Relaxed point defects in TiAs2Cs2 (Ibam)

Each is one defect in a periodic cell, named by the atoms that it adds and removes. Nearby atoms may have rearranged, and its site needn't be the most stable one. Unless it was free, the lattice is the bulk crystal's, which may come from another functional.

One As vacancy (As19Cs20Ti10, charge +1, atomic moments summing to 1.4 μB), relaxed in r2SCAN+rVV10:
49
Lattice="-3.8573 7.1965 9.9101 3.8573 7.1965 -9.9101 -11.572 7.1965 -3.3034" pbc="T T T"
Ti -7.702 14.377 -11.652
As -6.368 13.113 -10.009
As -8.949 15.743 -10.023
Ti -7.681 14.413 -8.322
As -9.003 13.089 -6.693
As -6.402 15.699 -6.655
As -5.173 8.5 -6.613
Cs -1.166 9.417 -6.603
Cs -8.809 9.451 -6.627
Cs -4.964 12.161 -6.643
Ti -3.874 7.183 -4.96
Ti -7.718 14.375 -5.004
As -9.047 15.644 -3.353
Cs -1.143 5.01 -3.342
As -5.165 5.874 -3.288
As -2.59 8.513 -3.301
Cs -6.482 9.435 -3.294
Cs 1.123 9.428 -3.347
Cs -10.5 12.196 -3.329
Cs -2.73 12.194 -3.287
As -6.427 13.069 -3.35
Cs -4.988 16.597 -3.335
Cs -8.806 19.213 -3.301
Ti -7.73 14.368 -1.679
Ti -3.861 7.183 -1.638
Cs -2.884 2.199 0.006
Cs -6.562 4.986 0.035
As -2.574 5.868 0.029
As -5.141 8.499 0.038
Cs -8.801 9.431 0.034
Cs -1.146 9.431 -0.01
Cs -5.017 12.164 -0.008
As -9.028 13.063 -0.026
As -1.355 13.052 -0.004
As -6.478 15.72 -0.029
Cs -10.433 16.624 -0.036
Cs -12.716 12.183 0.052
Ti -7.74 14.384 1.638
Ti -3.841 7.196 1.69
Cs -10.43 12.161 3.299
Cs -2.755 12.188 3.274
As -6.442 13.073 3.288
As -5.115 5.904 3.388
As -2.547 8.525 3.352
Cs -6.556 9.422 3.354
As -14.081 13.118 3.404
Ti -3.815 7.236 5.022
As -5.083 8.565 6.732
Ti -3.84 7.186 8.351

One Ti vacancy (As20Cs20Ti9, charge -4), relaxed in r2SCAN+rVV10:
49
Lattice="-3.8573 7.1965 9.9101 3.8573 7.1965 -9.9101 -11.572 7.1965 -3.3034" pbc="T T T"
Cs -2.834 11.987 -9.941
As -6.424 12.883 -9.432
As -9.014 16.004 -9.407
Ti -7.701 14.457 -8.093
Cs -8.89 9.662 -6.905
As -5.167 8.408 -6.598
Cs -1.017 9.409 -6.505
Cs -5.025 12.113 -6.421
As -6.301 15.688 -6.356
As -9.087 13.252 -6.344
Cs -10.395 16.856 -6.312
Ti -3.855 7.104 -4.958
Ti -7.673 14.465 -4.781
As -10.272 8.806 -3.814
Cs -2.679 12.111 -3.495
As -5.275 5.844 -3.371
Cs -6.697 9.409 -3.411
Cs -0.974 4.865 -3.345
As -2.543 8.403 -3.319
Cs -10.442 12.279 -3.222
As -6.381 13.054 -3.147
As -8.883 15.847 -3.059
Cs -4.878 16.633 -3.087
Cs -9.323 19.767 -2.985
Ti -3.928 7.097 -1.725
Ti -7.647 14.364 -1.519
As -1.29 12.883 -0.491
Cs -9.305 9.128 -0.33
As -5.329 8.377 -0.161
As -2.627 5.773 -0.098
Cs -1.126 9.326 -0.055
Cs -12.705 12.279 -0.09
Cs -4.876 11.99 0.026
Cs -10.445 16.523 0.043
As -8.958 12.974 0.094
As -6.242 15.565 0.147
Cs -2.269 1.934 0.32
Ti -3.929 7.178 1.51
Ti -7.648 14.295 1.716
Cs -2.244 12.571 2.979
As -5.183 5.865 3.143
As -2.687 8.655 3.051
Cs -6.691 9.435 3.078
Cs -10.598 12.06 3.333
As -6.303 13.038 3.361
Ti -3.892 7.276 4.779
As -2.486 6.049 6.338
As -5.274 8.496 6.351
Ti -3.872 7.263 8.083

One Ti vacancy (As20Cs20Ti9, charge -3, atomic moments summing to 0.4 μB), relaxed in r2SCAN+rVV10:
49
Lattice="-3.8573 7.1965 9.9101 3.8573 7.1965 -9.9101 -11.572 7.1965 -3.3034" pbc="T T T"
Cs -2.796 11.964 -9.942
As -6.492 12.877 -9.494
As -8.961 15.982 -9.473
Ti -7.712 14.449 -8.093
Cs -8.887 9.657 -6.869
As -5.153 8.439 -6.612
Cs -1.034 9.413 -6.504
Cs -4.976 12.14 -6.477
As -9.115 13.253 -6.371
As -6.295 15.677 -6.399
Ti -3.857 7.129 -4.959
Ti -7.675 14.459 -4.81
As -10.319 8.785 -3.746
As -5.267 5.855 -3.374
Cs -6.68 9.415 -3.415
Cs -2.732 12.138 -3.44
Cs -1.026 4.875 -3.324
As -2.56 8.435 -3.305
Cs -10.454 12.305 -3.222
As -6.386 13.049 -3.187
As -8.859 15.854 -3.088
Cs -4.899 16.645 -3.128
Cs 1.172 9.65 -3.044
Cs -9.2 19.746 -3.028
Ti -3.935 7.107 -1.717
Ti -7.629 14.367 -1.54
As -1.221 12.877 -0.427
Cs -9.223 9.139 -0.29
As -2.65 5.776 -0.079
As -5.352 8.361 -0.142
Cs -12.691 12.305 -0.092
Cs -1.1 9.28 -0.035
Cs -4.915 11.969 0.027
Cs -10.472 16.476 0.024
As -8.933 12.98 0.078
As -6.217 15.557 0.124
Cs -2.35 1.941 0.281
Ti -3.949 7.176 1.532
Ti -7.637 14.313 1.707
Cs -2.368 12.55 3.021
As -2.713 8.662 3.078
Cs -6.674 9.449 3.121
As -14.031 13.248 3.057
As -5.181 5.859 3.185
Cs -10.549 12.066 3.312
As -6.312 13.049 3.364
Ti -3.892 7.27 4.805
As -5.273 8.48 6.398
Ti -3.852 7.251 8.089

One interstitial As atom (As21Cs20Ti10, charge +1), loosely relaxed in r2SCAN+rVV10:
51
Lattice="-3.8573 7.1965 9.9101 3.8573 7.1965 -9.9101 -11.572 7.1965 -3.3034" pbc="T T T"
Ti -7.743 14.393 -11.638
As -6.39 13.171 -10.02
Cs 0.677 9.259 -9.714
Ti -7.672 14.461 -8.312
As 2.551 8.508 -6.697
Cs -8.76 9.393 -6.659
Cs -5.01 12.205 -6.659
As -8.889 13.073 -6.666
As -6.388 15.786 -6.676
As -5.144 8.554 -6.589
Cs -1.268 9.553 -6.481
Ti -7.646 14.436 -5
Ti -3.868 7.211 -4.948
As -9.891 8.172 -3.474
As -9.011 15.688 -3.37
Cs -1.102 5.093 -3.294
As -5.209 5.937 -3.299
As -2.579 8.504 -3.266
Cs 1.102 9.298 -3.341
Cs -6.45 9.565 -3.312
Cs -2.769 12.123 -3.303
Cs -10.409 12.371 -3.271
As -6.332 13.191 -3.32
Cs -8.768 19.205 -3.319
Ti -7.726 14.427 -1.672
Ti -3.895 7.197 -1.635
As -0.192 2.202 -1.145
Cs -8.796 9.468 -0.061
Cs -12.653 12.105 -0.073
Cs -6.626 5.106 0.016
As -2.685 5.799 0.023
As -5.121 8.577 0.041
Cs -1.094 9.308 -0.02
Cs -5.014 12.232 0.019
As -8.996 13.092 -0.013
As -6.62 15.867 -0.014
Cs -10.406 16.696 -0.035
As -1.312 12.894 0.075
Ti -3.871 7.212 1.66
Ti -7.741 14.434 1.652
As -2.438 8.411 3.309
Cs -6.562 9.519 3.325
Cs -10.478 12.253 3.273
As -6.392 13.151 3.296
As -5.235 6.015 3.381
Cs -2.718 12.105 3.356
Ti -3.741 7.151 4.954
As -2.598 5.693 6.561
As -5.065 8.508 6.647
Cs -8.835 9.512 6.592
Ti -3.906 6.887 8.275

One interstitial As atom (As21Cs20Ti10, charge -1), loosely relaxed in r2SCAN+rVV10:
51
Lattice="-3.8573 7.1965 9.9101 3.8573 7.1965 -9.9101 -11.572 7.1965 -3.3034" pbc="T T T"
Ti -7.659 14.381 -11.539
As -6.409 13.038 -9.927
Ti -7.628 14.455 -8.205
As -5.109 8.52 -6.651
As 2.57 8.485 -6.666
Cs -1.08 9.471 -6.708
Cs -8.806 9.439 -6.606
Cs -4.807 11.897 -6.613
As -8.957 13.06 -6.627
As -5.61 15.024 -6.642
As -7.458 16.536 -6.612
Ti -7.656 14.478 -5.055
Ti -3.825 7.245 -4.991
Cs -8.833 19.252 -3.361
Cs -1.08 5.063 -3.319
As -5.113 5.919 -3.322
As -10.165 8.489 -3.306
As -2.669 8.668 -3.329
Cs 0.85 9.3 -3.339
Cs -6.555 9.471 -3.274
Cs -10.374 12.154 -3.308
Cs -2.727 12.364 -3.313
As -6.388 13.112 -3.318
As -9.085 15.641 -3.306
Ti -3.831 7.251 -1.67
Ti -7.695 14.414 -1.72
As -6.402 15.81 -0.057
Cs -2.679 2.24 -0.037
Cs -6.594 5.117 -0.037
As -2.49 5.924 -0.047
As -5.077 8.57 0.013
Cs -1.135 9.501 0.021
Cs -12.648 12.089 0.028
Cs -4.948 12.261 -0.046
As -8.939 13.086 0.006
As -1.276 13.121 -0.031
Cs -10.39 16.604 -0.043
Cs -8.827 9.444 0.072
Ti -3.768 7.215 1.64
Ti -7.626 14.445 1.589
As -5.084 5.912 3.272
As -2.463 8.499 3.307
Cs -6.325 9.594 3.298
Cs -2.637 12.195 3.293
Cs -10.571 12.687 3.287
As -6.295 13.198 3.291
Ti -3.809 7.214 4.958
Cs -8.834 9.469 6.493
As -2.634 5.811 6.6
As -5.049 8.6 6.6
Ti -3.796 7.233 8.276

One interstitial As atom (As21Cs20Ti10, charge -2, atomic moments summing to 0.9 μB), loosely relaxed in r2SCAN+rVV10:
51
Lattice="-3.8573 7.1965 9.9101 3.8573 7.1965 -9.9101 -11.572 7.1965 -3.3034" pbc="T T T"
Ti -7.664 14.38 -11.507
As -6.402 13.037 -9.922
Ti -7.645 14.453 -8.123
As 2.53 8.468 -6.663
Cs -1.08 9.477 -6.698
As -5.087 8.54 -6.647
Cs -8.807 9.449 -6.607
Cs -4.852 11.939 -6.622
As -9.05 13.013 -6.626
As -5.566 15.071 -6.629
As -7.386 16.599 -6.62
Ti -7.654 14.46 -5.134
Ti -3.817 7.249 -4.994
Cs -8.841 19.247 -3.357
Cs -1.077 5.051 -3.32
As -5.116 5.926 -3.325
As -10.176 8.491 -3.307
As -2.655 8.659 -3.322
Cs 0.906 9.278 -3.332
Cs -6.568 9.473 -3.274
Cs -10.342 12.178 -3.339
Cs -2.735 12.358 -3.321
As -6.386 13.09 -3.322
As -9.089 15.64 -3.309
Ti -7.687 14.414 -1.75
Ti -3.831 7.247 -1.671
As -6.388 15.805 -0.059
Cs -10.371 16.612 -0.052
Cs -2.674 2.225 -0.034
Cs -6.604 5.107 -0.034
As -2.498 5.917 -0.043
As -5.078 8.565 0.012
Cs -1.119 9.494 0.02
Cs -12.63 12.06 0.031
Cs -4.95 12.265 -0.048
As -8.934 13.091 0.009
As -1.274 13.111 -0.032
Cs -8.87 9.432 0.11
Ti -3.771 7.211 1.641
Ti -7.619 14.448 1.581
As -5.093 5.915 3.268
As -2.457 8.486 3.304
Cs -6.323 9.607 3.296
Cs -2.609 12.204 3.329
Cs -10.592 12.736 3.282
As -6.284 13.206 3.295
Ti -3.812 7.209 4.959
Cs -8.874 9.453 6.452
As -2.635 5.808 6.593
As -5.057 8.588 6.596
Ti -3.799 7.225 8.285

One interstitial Cs atom (As20Cs21Ti10, charge +1), relaxed in r2SCAN+rVV10:
51
Lattice="-3.8573 7.1965 9.9101 3.8573 7.1965 -9.9101 -11.572 7.1965 -3.3034" pbc="T T T"
Ti -7.645 14.321 -11.616
As -6.421 12.939 -9.964
As -8.86 15.704 -9.965
Ti -7.652 14.315 -8.313
Cs -9.467 9.86 -6.774
Cs -4.9 12.137 -6.68
As -4.819 8.612 -6.635
Cs -0.989 9.418 -6.635
As -9.083 13.18 -6.648
As -6.236 15.434 -6.64
Ti -3.675 7.178 -4.988
Ti -7.679 14.313 -4.977
As -5.119 5.87 -3.422
As -10.164 8.33 -3.445
Cs -2.74 12.052 -3.362
Cs -1.157 4.919 -3.313
As -2.451 8.436 -3.269
Cs 1.143 9.262 -3.331
Cs -6.368 9.527 -3.283
Cs -10.413 12.056 -3.256
As -6.369 13.029 -3.331
As -9.035 15.544 -3.31
Cs -4.931 16.525 -3.328
Cs -8.975 19.035 -3.26
Ti -3.806 7.111 -1.688
Ti -7.672 14.309 -1.672
Cs -6.555 4.912 -0.099
Cs -8.742 9.23 -0.131
As -6.331 15.661 -0.085
Cs -2.69 2.156 -0.014
As -2.517 5.784 -0.038
As -5.067 8.451 -0.042
Cs -1.107 9.37 0.016
Cs -4.929 12.114 -0.047
As -8.906 12.994 0.041
As -1.333 13.036 0.015
Cs -12.625 12.127 0.053
Cs -10.425 16.482 0.057
Ti -3.802 7.101 1.606
Ti -7.548 14.365 1.613
Cs -9.594 11.528 3.146
As -5.171 5.815 3.203
Cs -6.407 9.345 3.23
Cs -2.675 12.158 3.239
As -2.539 8.398 3.314
As -6.238 13.058 3.269
Cs -11.523 14.239 4.169
Ti -3.917 7.073 4.905
As -2.847 5.587 6.56
As -5.19 8.427 6.558
Ti -3.936 7.068 8.208

One interstitial Ti atom (As20Cs20Ti11, charge +4), relaxed in r2SCAN+rVV10:
51
Lattice="-3.8573 7.1965 9.9101 3.8573 7.1965 -9.9101 -11.572 7.1965 -3.3034" pbc="T T T"
Ti -7.654 14.351 -11.547
As -6.16 13.366 -9.868
Ti -7.715 14.393 -8.257
As -5.964 8.192 -6.707
As 2.364 8.188 -6.658
Cs -1.171 9.238 -6.714
As -9.267 13.364 -6.646
As -6.218 15.383 -6.555
Cs -5.095 11.877 -6.542
Cs -9.093 10.005 -6.281
Ti -4.209 7.214 -4.961
Ti -7.772 14.348 -4.97
Cs -1.289 5.018 -3.49
As -2.814 8.614 -3.504
Cs 1.161 9.702 -3.42
Cs -10.646 12.326 -3.396
As -8.953 15.857 -3.4
Cs -2.793 12.346 -3.348
As -5.136 5.852 -3.181
As -10.328 8.661 -3.206
Cs -5.068 16.466 -3.171
Cs -6.723 9.34 -3.115
As -6.749 12.964 -3.14
Ti -3.855 7.314 -1.651
Ti -8.078 14.394 -1.669
Cs -10.199 17.2 -0.333
Cs -0.989 9.34 -0.196
As -0.963 12.965 -0.162
Cs -2.643 2.072 -0.134
As -2.579 5.85 -0.121
Cs -4.913 12.35 0.047
As -6.731 15.576 0.037
Cs -8.875 9.709 0.114
As -9.851 13.417 0.098
Cs -6.424 5.023 0.188
As -4.896 8.619 0.198
Ti -8.134 14.379 1.643
Ti -3.502 7.219 1.658
Ti -11.572 14.419 1.653
Cs -1.367 4.366 2.967
Cs -2.614 11.879 3.238
As -13.296 13.413 3.202
As -4.795 5.943 3.349
As -6.779 13.135 3.254
As -1.75 8.19 3.407
Cs -6.542 9.242 3.406
Cs -10.208 11.557 3.641
Ti -3.442 7.183 4.965
As -4.842 8.378 6.576
Cs -12.497 12.328 6.702
Ti -3.486 7.196 8.277

As in place of one Cs atom (As21Cs19Ti10, charge -2), loosely relaxed in r2SCAN+rVV10:
50
Lattice="-3.8573 7.1965 9.9101 3.8573 7.1965 -9.9101 -11.572 7.1965 -3.3034" pbc="T T T"
Ti -7.788 14.353 -11.564
As -6.414 13.046 -9.977
Cs -2.797 12.069 -9.944
Ti -7.693 14.341 -8.25
As -8.858 12.839 -6.739
As -5.133 8.487 -6.589
As 2.507 8.463 -6.608
Cs -8.893 9.282 -6.612
Cs -1.121 9.448 -6.597
Cs -5.037 12.164 -6.623
As -6.511 15.658 -6.573
Ti -3.842 7.173 -4.944
Ti -7.868 14.211 -4.881
As -5.25 5.89 -3.347
As -10.449 8.559 -3.336
Cs 1.203 9.331 -3.266
Cs -6.711 9.529 -3.342
Cs -2.707 12.059 -3.307
As -6.274 13.138 -3.297
As -9.888 14.001 -3.296
As -8.68 16.12 -3.275
Cs -4.984 16.599 -3.315
As -2.543 8.442 -3.243
Cs -0.788 5.035 -2.804
Ti -4 7.194 -1.673
Ti -7.842 14.228 -1.693
Cs -12.301 12.174 -0.621
Cs -2.762 2.123 -0.018
As -2.874 5.768 -0.017
As -5.28 8.527 -0.007
Cs -1.086 9.244 0.004
Cs -8.955 9.342 -0.028
Cs -4.973 12.169 0.014
As -1.308 12.974 -0.023
As -6.439 15.64 -0.036
Cs -10.389 16.543 -0.009
As -8.865 12.899 0.182
Ti -4.004 7.176 1.639
Ti -7.617 14.356 1.672
As -5.312 5.901 3.306
As -2.542 8.379 3.256
Cs -6.667 9.481 3.32
Cs -10.534 12.144 3.25
Cs -2.742 12.055 3.336
As -6.298 13.1 3.398
Ti -3.884 7.12 4.919
As -2.629 5.784 6.571
As -5.159 8.487 6.558
Cs -12.67 12.45 6.58
Ti -3.915 7.14 8.234

Cs in place of one As atom (As19Cs21Ti10, charge +2, atomic moments summing to 1.4 μB), loosely relaxed in r2SCAN+rVV10:
50
Lattice="-3.8573 7.1965 9.9101 3.8573 7.1965 -9.9101 -11.572 7.1965 -3.3034" pbc="T T T"
Ti -7.629 14.338 -11.581
As -8.831 15.742 -9.963
Cs -2.728 11.986 -9.857
As -6.398 12.977 -9.94
Cs 0.972 9.223 -9.841
Ti -7.658 14.319 -8.265
Cs -8.692 9.429 -6.793
As -5.12 8.392 -6.602
Cs -4.903 12.045 -6.612
As -9.037 13.074 -6.592
As -6.273 15.533 -6.643
Cs -1.138 9.284 -6.547
Ti -3.832 7.062 -4.951
Ti -7.597 14.301 -4.967
Cs -1.295 4.672 -3.448
Cs 1.312 9.599 -3.403
As -5.158 5.738 -3.333
Cs -6.342 9.268 -3.306
As -6.385 12.918 -3.314
As -8.679 15.81 -3.346
Cs -4.931 16.497 -3.276
Cs -8.756 19.324 -3.267
As -2.529 8.329 -3.211
Cs -9.782 11.153 -3.203
Cs -2.691 12.132 -3.239
Ti -7.661 14.289 -1.675
Ti -3.929 7.005 -1.619
Cs 0.136 7.004 -0.933
As -9.019 12.959 -0.095
Cs -10.38 16.517 -0.14
As -5.195 8.346 0.048
Cs -5.074 12.049 0.024
Cs -12.644 12.175 -0.017
As -1.349 13.174 0.023
As -6.425 15.564 0.03
As -2.801 5.583 0.059
Cs -1.739 9.818 0.136
Cs -8.725 9.282 0.161
Ti -7.749 14.249 1.634
Ti -3.911 7.043 1.715
As -2.592 8.46 3.299
Cs -10.376 11.987 3.289
Cs -2.762 12.262 3.346
As -6.469 12.919 3.281
Cs -6.515 9.275 3.411
As -13.936 13.165 3.418
As -5.086 5.764 3.474
Ti -3.766 7.157 5.039
As -5.058 8.429 6.758
Ti -3.719 7.181 8.38

Cs in place of one As atom (As19Cs21Ti10, charge +3, atomic moments summing to 0.6 μB), loosely relaxed in r2SCAN+rVV10:
50
Lattice="-3.8573 7.1965 9.9101 3.8573 7.1965 -9.9101 -11.572 7.1965 -3.3034" pbc="T T T"
Ti -7.671 14.3 -11.456
Cs -2.734 11.972 -9.871
As -6.422 12.96 -9.896
As -8.871 15.7 -9.917
Cs 0.982 9.223 -9.84
Ti -7.675 14.303 -8.188
Cs -8.665 9.434 -6.836
As -5.118 8.39 -6.609
Cs -4.895 12.036 -6.607
As -6.278 15.536 -6.63
Cs -1.146 9.287 -6.535
As -9.038 13.062 -6.537
Ti -3.834 7.071 -4.953
Ti -7.58 14.309 -4.924
Cs -1.329 4.684 -3.404
Cs 1.298 9.592 -3.354
As -5.178 5.758 -3.343
Cs -6.317 9.305 -3.322
Cs -2.704 12.109 -3.284
As -6.339 12.944 -3.298
As -8.665 15.811 -3.32
Cs -4.931 16.535 -3.268
Cs -8.768 19.331 -3.27
As -2.527 8.33 -3.208
Cs -9.706 11.182 -3.209
Ti -3.95 7.018 -1.637
Ti -7.628 14.295 -1.648
Cs 0.122 7.018 -0.875
Cs -10.362 16.488 -0.153
Cs -12.63 12.152 -0.062
As -8.997 12.949 -0.094
As -2.826 5.576 0.034
As -5.217 8.355 0.039
Cs -5.065 12.058 0.039
As -1.266 13.217 0.02
Cs -1.776 9.861 0.098
As -6.401 15.566 0.052
Cs -8.733 9.282 0.16
Ti -7.738 14.245 1.642
Ti -3.92 7.044 1.671
As -2.575 8.453 3.255
Cs -10.369 11.991 3.281
As -6.466 12.919 3.295
As -5.09 5.765 3.441
Cs -6.531 9.285 3.387
Cs -2.796 12.229 3.401
As -13.934 13.167 3.376
Ti -3.757 7.15 4.956
As -5.064 8.415 6.698
Ti -3.767 7.139 8.245

Ti in place of one As atom (As19Cs20Ti11, charge +1), relaxed in r2SCAN+rVV10:
50
Lattice="-3.8573 7.1965 9.9101 3.8573 7.1965 -9.9101 -11.572 7.1965 -3.3034" pbc="T T T"
Ti -7.845 14.23 -11.745
As -6.418 13.118 -10.031
Ti -7.698 14.482 -8.383
Cs -8.517 9.808 -6.881
As 2.653 8.578 -6.815
Cs -4.939 12.289 -6.681
As -9.104 13.297 -6.71
As -6.38 15.745 -6.701
As -5.073 8.604 -6.596
Cs -1.107 9.36 -6.597
Ti -7.712 14.448 -5.043
Ti -3.857 7.229 -4.919
Ti -10.55 8.188 -4.683
Cs 1.181 9.654 -3.356
As -6.483 13.037 -3.404
As -8.99 15.71 -3.359
Cs -6.527 9.384 -3.291
Cs -2.919 12.127 -3.268
Cs -10.445 12.2 -3.335
Cs -4.933 16.555 -3.319
Cs -1.154 5.089 -3.241
As -5.111 5.865 -3.246
As -2.578 8.524 -3.23
Cs -8.689 19.247 -3.206
Ti -7.715 14.374 -1.705
Ti -3.861 7.179 -1.567
Ti -0.441 13.852 -1.434
Cs -8.854 9.428 -0.061
Cs -10.35 16.662 -0.121
Cs -2.873 2.176 0.023
Cs -1.069 9.26 0.033
Cs -5.192 12.037 0.02
As -9.023 13.103 -0.026
As -6.441 15.702 -0.05
Cs -6.526 4.942 0.104
As -2.583 5.845 0.108
As -5.19 8.42 0.126
Cs -12.647 12.211 0.105
As -1.701 12.736 0.341
Ti -7.726 14.42 1.638
Ti -3.85 7.155 1.779
Cs -10.325 12.189 3.341
As -6.486 13.078 3.318
As -2.508 8.515 3.38
Cs -6.516 9.41 3.41
Cs -2.917 12.137 3.484
As -5.018 5.883 3.595
As -13.806 13.444 3.603
Ti -3.691 7.295 5.142
As -4.836 8.682 6.907

Ti in place of one As atom (As19Cs20Ti11, charge +3), relaxed in r2SCAN+rVV10:
50
Lattice="-3.8573 7.1965 9.9101 3.8573 7.1965 -9.9101 -11.572 7.1965 -3.3034" pbc="T T T"
Ti -8.124 14.72 -11.586
As -6.473 13.228 -10.617
Ti -7.636 14.434 -8.428
As -8.883 13.034 -6.88
Cs -4.987 12.115 -6.688
As -6.394 15.654 -6.715
As -5.167 8.504 -6.587
Cs -1.186 9.484 -6.611
As 2.503 8.759 -6.464
Cs -8.745 9.481 -6.46
Ti -7.731 14.29 -5.073
Ti -3.802 7.224 -4.947
As -9.24 15.396 -3.463
Cs -4.803 16.268 -3.458
As -6.496 12.976 -3.409
Cs -1.01 5.266 -3.324
As -2.578 8.618 -3.288
Cs 1.089 9.493 -3.27
Cs -10.462 11.992 -3.314
Cs -2.795 12.214 -3.344
Ti -10.763 20.4 -3.312
As -4.855 5.759 -3.214
Cs -6.463 9.315 -3.231
Cs -7.974 18.519 -3.078
Ti -7.795 14.34 -1.748
Ti -3.724 7.238 -1.588
As -6.637 15.896 -0.197
Cs -3.109 2.59 -0.072
Cs -5.166 12.192 -0.064
Cs -8.776 9.476 -0.029
Cs -1.178 9.575 0.025
As -8.987 13.075 -0.005
As -1.733 13.421 -0.032
Cs -10.439 16.636 -0.033
As -2.381 6.041 0.131
As -5.037 8.546 0.094
Cs -6.511 5.228 0.204
Cs -12.62 12.323 0.157
Ti -7.722 14.504 1.595
Ti -3.734 7.272 1.763
Cs -6.514 9.581 3.237
Cs -2.832 12.146 3.246
As -6.375 13.224 3.231
Cs -10.343 12.199 3.334
As -5.001 5.975 3.5
As -2.452 8.538 3.488
As -14.152 13.238 4.013
Ti -3.729 7.28 5.126
As -5.066 8.87 6.47
Ti -4.215 7.552 8.282

Ti in place of one As atom (As19Cs20Ti11, charge -1, atomic moments summing to 3.5 μB), relaxed in r2SCAN+rVV10:
50
Lattice="-3.8573 7.1965 9.9101 3.8573 7.1965 -9.9101 -11.572 7.1965 -3.3034" pbc="T T T"
Ti -7.773 14.311 -11.648
As -6.327 13.106 -9.918
As -8.988 15.757 -9.927
Ti -7.683 14.411 -8.327
Cs -8.798 9.442 -6.676
As -5.135 8.535 -6.605
Cs -1.113 9.414 -6.604
Cs -4.963 12.214 -6.634
As -9 13.098 -6.635
As -6.389 15.729 -6.617
Ti -3.844 7.197 -4.958
Ti -7.696 14.408 -5.003
Cs -1.122 4.982 -3.326
As -5.136 5.882 -3.304
Ti -10.41 8.52 -3.296
As -2.536 8.502 -3.308
Cs -6.394 9.506 -3.292
Cs 1.169 9.46 -3.34
Cs -2.716 12.19 -3.306
Cs -10.527 12.426 -3.327
As -6.392 13.112 -3.322
As -8.999 15.714 -3.328
Cs -4.959 16.607 -3.325
Cs -8.79 19.282 -3.296
Ti -7.709 14.406 -1.68
Ti -3.84 7.189 -1.638
Cs -2.812 2.17 0.005
Cs -6.55 5.008 0.025
As -2.589 5.845 0.008
As -5.124 8.505 0.018
Cs -1.12 9.39 -0.004
Cs -12.7 12.177 0.033
Cs -5.038 12.16 -0.007
As -1.437 12.938 0.006
As -9.026 13.107 -0.02
As -6.449 15.74 -0.011
Cs -10.422 16.673 -0.026
Cs -8.786 9.443 0.088
Ti -7.723 14.406 1.638
Ti -3.832 7.193 1.699
As -5.113 5.877 3.346
As -2.525 8.518 3.312
Cs -10.419 12.185 3.301
Cs -2.743 12.183 3.309
As -14.037 13.101 3.324
As -6.433 13.07 3.285
Cs -6.533 9.39 3.352
Ti -3.81 7.212 5.031
As -5.119 8.563 6.634
Ti -3.914 7.107 8.355

Ti in place of one As atom (As19Cs20Ti11, charge +2, atomic moments summing to 2.4 μB), loosely relaxed in r2SCAN+rVV10:
50
Lattice="-3.8573 7.1965 9.9101 3.8573 7.1965 -9.9101 -11.572 7.1965 -3.3034" pbc="T T T"
Ti -8.062 14.841 -11.74
As -6.417 13.262 -10.623
Ti -7.641 14.454 -8.512
As -8.866 13.027 -6.941
Cs -4.995 12.122 -6.686
As -6.391 15.646 -6.748
As -5.182 8.5 -6.577
Cs -1.185 9.497 -6.619
As 2.498 8.778 -6.508
Cs -8.769 9.483 -6.435
Ti -7.739 14.272 -5.124
Ti -3.812 7.218 -4.939
As -9.243 15.377 -3.49
Cs -4.791 16.273 -3.463
As -6.525 12.949 -3.43
Cs -0.959 5.266 -3.331
As -2.599 8.626 -3.284
Cs 1.101 9.524 -3.299
Cs -10.455 11.935 -3.316
Cs -2.773 12.245 -3.287
Ti -10.766 20.227 -3.313
As -4.856 5.75 -3.206
Cs -6.488 9.245 -3.23
Cs -7.971 18.521 -3.082
Ti -7.819 14.321 -1.766
Ti -3.722 7.228 -1.572
As -6.666 15.886 -0.207
Cs -3.114 2.579 -0.074
Cs -8.789 9.463 -0.052
Cs -5.165 12.181 -0.074
Cs -1.184 9.569 0.048
As -9.003 13.066 -0.006
As -1.714 13.326 -0.03
Cs -10.457 16.69 -0.021
As -2.372 6.046 0.148
As -5.024 8.544 0.108
Cs -6.53 5.238 0.183
Cs -12.637 12.325 0.202
Ti -7.747 14.5 1.593
Ti -3.723 7.27 1.804
Cs -2.791 12.168 3.2
As -6.388 13.226 3.228
Cs -6.517 9.575 3.264
Cs -10.352 12.195 3.333
As -5.01 5.991 3.537
As -2.456 8.542 3.528
As -14.124 13.263 4.005
Ti -3.761 7.319 5.201
As -5.087 8.899 6.529
Ti -4.166 7.657 8.436

Ti in place of one Cs atom (As20Cs19Ti11, charge +1, atomic moments summing to 1.8 μB), relaxed in r2SCAN+rVV10:
50
Lattice="-3.8573 7.1965 9.9101 3.8573 7.1965 -9.9101 -11.572 7.1965 -3.3034" pbc="T T T"
Ti -7.804 14.351 -11.501
As -6.557 13.005 -9.803
Ti -7.801 14.317 -8.153
As -5.271 8.415 -6.763
As -6.329 15.761 -6.789
Cs -8.968 9.441 -6.58
Cs -1.139 9.401 -6.557
Cs -4.972 12.077 -6.603
As 2.472 8.416 -6.473
As -9.017 13.099 -6.13
Ti -3.968 7.152 -5.044
Ti -7.485 14.649 -4.977
As -5.308 5.928 -3.391
As -2.666 8.48 -3.407
Cs -6.645 9.488 -3.384
Cs 1.061 9.44 -3.267
Cs -2.696 12.158 -3.308
Ti -9.011 13.142 -3.307
As -6.292 13.23 -3.315
As -8.914 15.834 -3.315
Cs -8.901 19.435 -3.276
As -10.399 8.543 -3.228
Cs -1.054 5.004 -3.126
Ti -3.979 7.209 -1.718
Ti -7.485 14.65 -1.649
As -9.024 13.105 -0.5
Cs -12.657 12.13 -0.265
As -2.701 5.888 -0.076
As -5.234 8.532 -0.051
Cs -1.196 9.329 -0.062
Cs -8.892 9.44 -0.09
Cs -10.56 16.571 -0.071
Cs -6.666 5.012 -0.008
Cs -4.962 12.161 -0.023
As -1.315 13.026 0.041
Cs -2.642 2.258 0.071
As -6.337 15.783 0.159
Ti -7.804 14.33 1.528
Ti -3.943 7.202 1.612
Cs -10.565 12.16 3.167
As -6.555 13.019 3.183
As -5.189 5.869 3.29
As -2.602 8.486 3.257
Cs -6.585 9.387 3.278
Cs -2.833 12.126 3.386
Ti -3.868 7.172 4.934
As -2.598 5.869 6.614
As -5.141 8.502 6.608
Cs -8.671 9.592 6.627
Ti -3.889 7.18 8.281
